Relaxed structures from a DFT study of the reaction O-H* + SiH2(NEt2)2 → O-SiH(NEt2)2* + H2 (first ligand exchange) on amorphous SiO2 with 4.1 OH per nm²

They can include metastable forms, forms that only their symmetry keeps from distorting, and reference structures, such as a clean host or a free molecule. Many lattices were held, and may come from another functional. Learned potentials proposed many of the starting structures, and made any amorphous part.

A slab (8 C, 32 H, 2 N, 60 O and 30 Si atoms), relaxed in r2SCAN+rVV10 with the first 34 atoms held:
132
Lattice="12.0481 0 0 -0.1842 12.0409 0 0 0 27.5" pbc="T T F"
H 6.495 8.504 6
H 1.397 2.37 6.221
H 5.891 4.253 6.189
H 11.44 11.547 6.235
O 0.269 11.591 6.618
O 0.771 2.226 6.933
O 8.161 3.645 7.092
H 10.633 4.226 7.212
Si 6.606 3.958 7.436
Si 6.571 8.685 7.449
Si 0.771 0.764 7.654
O 7.192 10.182 7.743
H 2.94 4.14 7.884
Si 9.444 3.98 8.027
O 5.941 2.668 8.148
O 7.549 7.546 8.092
O 5.076 8.57 8.086
O 2.237 0.405 8.21
O 6.488 5.182 8.481
O 9.145 0.083 8.704
O 11.695 0.874 8.784
O 9.067 5.368 8.81
O 3.884 10.753 8.875
O 9.703 2.679 8.951
Si 7.654 6.183 8.968
Si 7.948 10.878 9
Si 3.326 0.06 9.347
Si 10.2 1.178 9.301
Si 4.285 9.267 9.312
O 8.806 9.659 9.647
O 2.968 8.441 9.835
O 6.863 11.426 10.101
O 5.329 9.28 10.562
O 2.308 11.819 10.685
Si 3.018 4.291 9.324
O 3.009 5.887 9.45
O 4.47 1.165 9.661
Si 5.364 2.516 9.667
O 4.389 3.753 9.99
O 1.815 3.566 10.135
O 7.342 6.409 10.547
Si 2.841 7.016 10.562
O 6.529 2.626 10.803
O 10.346 1.091 10.903
O 1.384 6.784 11.242
Si 9.19 9.485 11.223
O 11.736 3.273 11.523
O 10.668 10.018 11.529
O 4.122 7.02 11.573
O 9.045 3.195 11.731
Si 1.303 3.299 11.651
O 9.005 7.97 11.73
Si 7.099 11.499 11.704
Si 10.451 2.374 11.899
Si 4.954 8.392 11.904
Si 7.62 2.448 11.992
Si 7.662 7.087 11.975
Si 2.006 0.272 12.143
O 7.954 0.87 12.051
O 8.16 10.364 12.104
O 1.954 1.909 12.221
O 0.329 11.784 12.383
O 6.399 7.989 12.48
O 1.706 4.574 12.605
Si 1.154 6.112 12.706
O 5.836 11.339 12.705
Si 11.406 10.595 12.848
O 3.966 9.243 12.852
O 7.947 6.087 13.214
O 11.693 6.107 13.309
O 2.754 11.601 13.271
O 10.701 1.875 13.4
O 0.178 9.324 13.422
O 7.168 2.81 13.506
O 1.935 7.177 13.67
O 10.365 11.272 13.911
Si 3.358 10.252 13.96
Si 1.135 8.426 14.378
Si 5.928 11.334 14.354
Si 10.341 0.753 14.51
H 2.741 3.431 14.597
H 8.058 10.75 14.681
O 8.763 0.972 14.837
Si 7.403 1.886 14.849
Si 8.173 6.545 14.771
O 6.209 0.795 14.899
Si 11.291 6.398 14.882
O 2.276 9.458 14.883
O 7.172 10.405 14.857
O 4.573 10.687 14.925
O 9.75 6.82 14.955
H 7.267 8.696 15.008
H 3.49 6.044 15.216
H 3.457 1.186 15.28
H 1.396 2.523 15.259
H 4.621 4.686 15.328
O 7.264 7.758 15.278
O 0.149 7.665 15.425
C 2.345 3.005 15.527
O 11.556 5.069 15.746
O 11.294 0.892 15.787
O 7.713 5.341 15.788
C 4.082 5.441 15.908
C 3.321 1.957 16.04
H 7.535 3.752 16
H 4.308 2.38 16.243
O 7.322 2.804 16.152
H 11.394 1.749 16.293
H 6.986 5.646 16.345
H 4.819 6.106 16.371
N 2.052 4.081 16.479
Si 0.47 4.466 16.944
H 2.966 1.47 16.952
C 3.207 4.819 16.991
H 9.747 3.775 17.051
N 11.652 3.051 17.5
H 3.823 4.163 17.622
H 2.829 5.61 17.646
H 9.504 1.324 17.672
C 10.256 3.346 17.918
H 1.326 2.013 18.03
H 0.566 5.519 17.981
C 9.482 2.133 18.405
H 11.889 1.248 18.545
C 0.348 2.215 18.469
H 8.439 2.414 18.551
H 10.24 4.121 18.703
H 9.867 1.75 19.353
H 1.109 3.751 19.807
C 0.531 2.824 19.853
H 11.623 3.048 20.332
H 1.069 2.125 20.499

A slab (8 C, 32 H, 2 N, 60 O and 30 Si atoms), relaxed in r2SCAN+rVV10 with the first 34 atoms held:
132
Lattice="12.0481 0 0 -0.1842 12.0409 0 0 0 27.5" pbc="T T F"
H 6.495 8.504 6
H 1.397 2.37 6.221
H 5.891 4.253 6.189
H 11.44 11.547 6.235
O 0.269 11.591 6.618
O 0.771 2.226 6.933
O 8.161 3.645 7.092
H 10.633 4.226 7.212
Si 6.606 3.958 7.436
Si 6.571 8.685 7.449
Si 0.771 0.764 7.654
O 7.192 10.182 7.743
H 2.94 4.14 7.884
Si 9.444 3.98 8.027
O 5.941 2.668 8.148
O 7.549 7.546 8.092
O 5.076 8.57 8.086
O 2.237 0.405 8.21
O 6.488 5.182 8.481
O 9.145 0.083 8.704
O 11.695 0.874 8.784
O 9.067 5.368 8.81
O 3.884 10.753 8.875
O 9.703 2.679 8.951
Si 7.654 6.183 8.968
Si 7.948 10.878 9
Si 3.326 0.06 9.347
Si 10.2 1.178 9.301
Si 4.285 9.267 9.312
O 8.806 9.659 9.647
O 2.968 8.441 9.835
O 6.863 11.426 10.101
O 5.329 9.28 10.562
O 2.308 11.819 10.685
Si 3.016 4.286 9.324
O 3.001 5.882 9.455
O 4.471 1.164 9.66
Si 5.365 2.515 9.668
O 4.386 3.749 9.991
O 1.808 3.553 10.123
O 7.322 6.42 10.535
Si 2.841 7.016 10.562
O 6.531 2.616 10.803
O 10.345 1.097 10.904
O 1.382 6.79 11.244
Si 9.197 9.483 11.219
O 11.729 3.282 11.529
O 10.673 10.017 11.537
Si 1.298 3.298 11.642
O 4.126 7.02 11.569
O 9.006 7.966 11.711
Si 7.1 11.49 11.706
O 9.033 3.185 11.766
Si 10.447 2.373 11.909
Si 4.959 8.39 11.906
Si 7.603 2.437 12.01
Si 7.663 7.087 11.96
Si 2.007 0.27 12.146
O 7.952 0.861 12.062
O 8.167 10.358 12.106
O 1.943 1.907 12.217
O 0.339 11.768 12.406
O 6.403 7.982 12.492
O 1.724 4.578 12.581
Si 1.177 6.115 12.711
O 5.85 11.307 12.716
O 3.968 9.241 12.85
Si 11.393 10.595 12.867
O 7.974 6.052 13.156
O 2.775 11.611 13.265
O 10.719 1.865 13.404
O 11.733 6.076 13.354
O 7.104 2.785 13.51
O 0.144 9.317 13.461
O 1.95 7.204 13.653
O 10.335 11.281 13.911
Si 3.37 10.259 13.956
Si 1.153 8.439 14.382
Si 5.954 11.265 14.368
Si 10.317 0.762 14.52
H 2.489 3.471 14.518
H 8.033 10.435 14.509
Si 8.291 6.423 14.716
O 9.779 7.078 14.796
O 6.234 0.721 14.924
O 8.763 1.066 14.872
Si 7.349 1.887 14.871
Si 11.271 6.484 14.878
O 2.277 9.483 14.879
O 7.146 10.264 14.852
O 4.576 10.663 14.938
H 7.079 8.3 15.142
H 3.254 1.25 15.213
H 1.187 2.551 15.246
H 4.388 4.633 15.233
H 3.438 6.125 15.215
O 7.181 7.365 15.384
C 2.133 3.06 15.467
O 0.213 7.655 15.459
O 8.368 5.038 15.576
O 11.274 0.882 15.799
H 9.284 4.802 15.792
O 11.285 5.162 15.828
C 3.961 5.419 15.863
C 3.157 2.044 15.957
H 4.148 2.485 16.084
H 7.43 3.727 16.061
O 7.138 2.799 16.171
H 11.313 1.735 16.313
H 4.796 5.944 16.336
N 1.852 4.162 16.4
H 2.876 1.576 16.904
C 3.035 4.854 16.93
Si 0.293 4.518 16.959
H 9.574 3.8 17.332
N 11.527 3.077 17.535
H 3.603 4.168 17.575
H 2.685 5.666 17.575
H 9.437 1.294 17.675
H 1.272 2.082 17.896
H 0.425 5.56 18.001
C 10.17 3.295 18.093
C 0.322 2.224 18.409
H 11.905 1.236 18.473
C 9.444 2.02 18.491
H 8.406 2.263 18.724
H 10.207 3.978 18.955
H 9.887 1.549 19.371
C 0.579 2.776 19.806
H 1.096 3.739 19.766
H 1.21 2.081 20.367
H 11.703 2.912 20.373

A slab (8 C, 32 H, 2 N, 60 O and 30 Si atoms), relaxed in r2SCAN+rVV10 with the first 34 atoms held:
132
Lattice="12.0481 0 0 -0.1842 12.0409 0 0 0 27.5" pbc="T T F"
H 6.495 8.504 6
H 1.397 2.37 6.221
H 5.891 4.253 6.189
H 11.44 11.547 6.236
O 0.269 11.59 6.618
O 0.771 2.226 6.933
O 8.161 3.645 7.092
H 10.634 4.226 7.212
Si 6.606 3.958 7.436
Si 6.571 8.685 7.449
Si 0.771 0.764 7.654
O 7.192 10.182 7.744
H 2.94 4.14 7.884
Si 9.444 3.98 8.027
O 5.941 2.668 8.148
O 7.549 7.546 8.092
O 5.076 8.57 8.086
O 2.237 0.405 8.21
O 6.488 5.182 8.481
O 9.145 0.083 8.704
O 11.695 0.874 8.784
O 9.067 5.368 8.81
O 3.884 10.753 8.875
O 9.703 2.679 8.951
Si 7.654 6.183 8.968
Si 7.948 10.878 9
Si 3.326 0.06 9.346
Si 10.2 1.178 9.301
Si 4.285 9.267 9.312
O 8.806 9.659 9.647
O 2.968 8.441 9.835
O 6.863 11.426 10.101
O 5.329 9.28 10.562
O 2.308 11.819 10.685
Si 3.015 4.292 9.326
O 2.998 5.888 9.46
O 4.469 1.166 9.661
Si 5.364 2.517 9.669
O 4.385 3.752 9.989
O 1.809 3.568 10.138
O 7.323 6.418 10.536
Si 2.847 7.019 10.571
O 6.526 2.621 10.807
O 10.352 1.098 10.902
Si 9.192 9.478 11.221
O 1.401 6.792 11.276
O 11.734 3.285 11.543
O 10.67 10.012 11.533
O 4.134 7.023 11.573
Si 1.304 3.306 11.656
O 9.003 7.962 11.712
Si 7.103 11.495 11.706
O 9.036 3.193 11.751
Si 10.446 2.38 11.898
Si 4.964 8.395 11.909
O 7.964 0.866 12.042
Si 7.608 2.441 12.004
Si 7.661 7.079 11.967
Si 2.008 0.273 12.143
O 8.169 10.362 12.109
O 1.949 1.91 12.221
O 0.334 11.78 12.393
O 6.409 7.992 12.491
O 1.722 4.571 12.617
Si 1.186 6.114 12.741
O 5.855 11.331 12.722
Si 11.416 10.582 12.849
O 3.972 9.247 12.854
O 7.95 6.045 13.167
O 2.766 11.61 13.264
O 10.702 1.854 13.392
O 11.733 6.099 13.36
O 0.198 9.313 13.411
O 7.128 2.779 13.512
O 1.972 7.174 13.706
O 10.375 11.26 13.924
Si 3.369 10.264 13.959
Si 1.164 8.435 14.383
Si 5.945 11.291 14.375
Si 10.296 0.74 14.487
H 8.018 10.447 14.517
H 0.892 2.477 14.693
Si 8.268 6.447 14.727
O 9.736 7.165 14.742
O 8.74 0.988 14.838
O 6.212 0.749 14.936
Si 7.362 1.883 14.874
Si 11.215 6.537 14.865
O 2.28 9.487 14.887
O 7.132 10.288 14.866
O 4.568 10.683 14.94
H 3.267 1.719 14.999
H 7.052 8.324 15.126
H 1.958 3.773 15.183
O 7.142 7.39 15.372
O 0.175 7.701 15.443
C 1.5 2.839 15.525
O 8.38 5.093 15.624
O 11.225 0.982 15.779
C 2.588 1.827 15.849
O 11.095 5.266 15.848
H 9.305 4.928 15.904
H 11.736 4.507 16.049
H 2.16 0.842 16.062
H 7.54 3.722 16.071
O 7.231 2.796 16.176
N 0.579 3.154 16.636
H 3.193 2.135 16.706
H 2.951 4.755 16.881
H 1.491 5.764 16.89
Si 11.294 2.081 17.01
H 10.032 2.85 17.022
C 2.06 5.021 17.455
C 1.217 3.806 17.807
H 9.279 11.492 18.07
H 1.366 0.862 18.211
H 1.833 3.087 18.364
H 2.401 5.498 18.377
N 11.424 1.359 18.538
H 0.41 4.105 18.484
H 0.194 11.535 18.675
C 0.553 0.561 18.881
H 9.444 1.792 18.985
C 9.486 11.7 19.124
C 10.207 1.074 19.302
H 10.192 10.946 19.484
H 8.556 11.574 19.684
C 1.006 0.734 20.323
H 10.391 1.274 20.365
H 1.942 0.195 20.488
H 1.168 1.79 20.556
H 0.272 0.339 21.03

A slab (8 C, 32 H, 2 N, 60 O and 30 Si atoms), relaxed in r2SCAN+rVV10 with the first 34 atoms held:
132
Lattice="12.0481 0 0 -0.1842 12.0409 0 0 0 27.5" pbc="T T F"
H 6.495 8.504 6
H 1.397 2.37 6.221
H 5.891 4.253 6.189
H 11.44 11.547 6.235
O 0.269 11.591 6.618
O 0.771 2.226 6.933
O 8.161 3.645 7.092
H 10.633 4.226 7.212
Si 6.606 3.958 7.436
Si 6.571 8.685 7.449
Si 0.771 0.764 7.654
O 7.192 10.182 7.743
H 2.94 4.14 7.884
Si 9.444 3.98 8.027
O 5.941 2.668 8.148
O 7.549 7.546 8.092
O 5.076 8.57 8.086
O 2.237 0.405 8.21
O 6.488 5.182 8.481
O 9.145 0.083 8.704
O 11.695 0.874 8.784
O 9.067 5.368 8.81
O 3.884 10.753 8.875
O 9.703 2.679 8.951
Si 7.654 6.183 8.968
Si 7.948 10.878 9
Si 3.326 0.06 9.347
Si 10.2 1.178 9.301
Si 4.285 9.267 9.312
O 8.806 9.659 9.647
O 2.968 8.441 9.835
O 6.863 11.426 10.101
O 5.329 9.28 10.562
O 2.308 11.819 10.685
Si 3.023 4.296 9.32
O 3.033 5.893 9.434
O 4.47 1.163 9.658
Si 5.362 2.514 9.667
O 4.385 3.748 9.992
O 1.807 3.59 10.128
O 7.321 6.418 10.536
Si 2.856 7.012 10.554
O 6.521 2.612 10.806
O 10.344 1.102 10.902
O 1.4 6.763 11.229
Si 9.183 9.485 11.229
O 11.726 3.292 11.509
Si 1.295 3.306 11.639
O 4.133 7.018 11.568
O 10.645 10.037 11.583
O 9.02 3.202 11.735
O 8.999 7.964 11.712
Si 7.093 11.5 11.707
Si 10.436 2.398 11.88
Si 4.96 8.391 11.905
Si 7.601 2.441 12.005
Si 7.657 7.08 11.966
Si 2.004 0.272 12.143
O 7.96 0.866 12.055
O 8.147 10.358 12.113
O 1.943 1.909 12.191
O 0.331 11.779 12.407
O 6.403 7.99 12.491
O 1.706 4.564 12.615
Si 1.169 6.111 12.701
O 5.838 11.34 12.717
O 3.964 9.243 12.843
Si 11.389 10.615 12.899
O 7.943 6.046 13.166
O 11.708 6.105 13.297
O 2.756 11.604 13.272
O 10.689 1.903 13.382
O 7.117 2.788 13.51
O 0.136 9.334 13.493
O 1.945 7.187 13.653
Si 3.358 10.25 13.954
O 10.381 11.336 13.982
Si 1.137 8.415 14.389
Si 5.935 11.296 14.368
Si 10.292 0.834 14.52
H 8.025 10.5 14.555
Si 8.256 6.452 14.727
O 9.736 7.142 14.743
H 1.492 1.648 14.79
Si 11.202 6.476 14.822
O 6.201 0.752 14.935
O 8.736 1.043 14.876
Si 7.336 1.904 14.883
O 2.276 9.454 14.88
O 7.13 10.305 14.861
O 4.566 10.666 14.931
H 2.007 3.938 15.055
H 7.062 8.347 15.109
O 7.142 7.415 15.363
O 0.185 7.606 15.437
O 8.338 5.104 15.636
O 11.049 5.146 15.722
O 11.201 1.187 15.803
H 9.271 4.888 15.849
H 11.705 4.4 15.958
Si 0.722 1.625 16.05
H 7.471 3.748 16.077
C 1.936 4.092 16.136
O 7.159 2.822 16.176
H 3.241 0.578 16.265
H 1.709 5.156 16.281
H 4.044 4.44 16.376
H 11.525 10.397 16.474
H 3.594 2.749 16.568
N 0.765 3.306 16.607
C 3.277 3.773 16.779
H 2.679 11.061 16.954
C 2.759 0.098 17.126
N 1.343 0.46 17.118
H 0.9 9.736 17.296
C -0.012 10.32 17.439
H 3.258 3.909 17.863
C 0.293 11.707 17.99
H 11.586 0.207 18.139
C 0.51 3.41 18.07
H 11.715 5.418 18.094
H 11.389 9.762 18.121
H 4.565 0.221 18.299
H 11.605 2.9 18.258
C 3.506 0.476 18.399
H 1.386 5.355 18.509
H 3.433 1.547 18.599
H 1.274 2.85 18.627
C 0.432 4.831 18.603
H 0.756 11.624 18.981
H 2.933 11.981 19.269
H 0.184 4.795 19.667
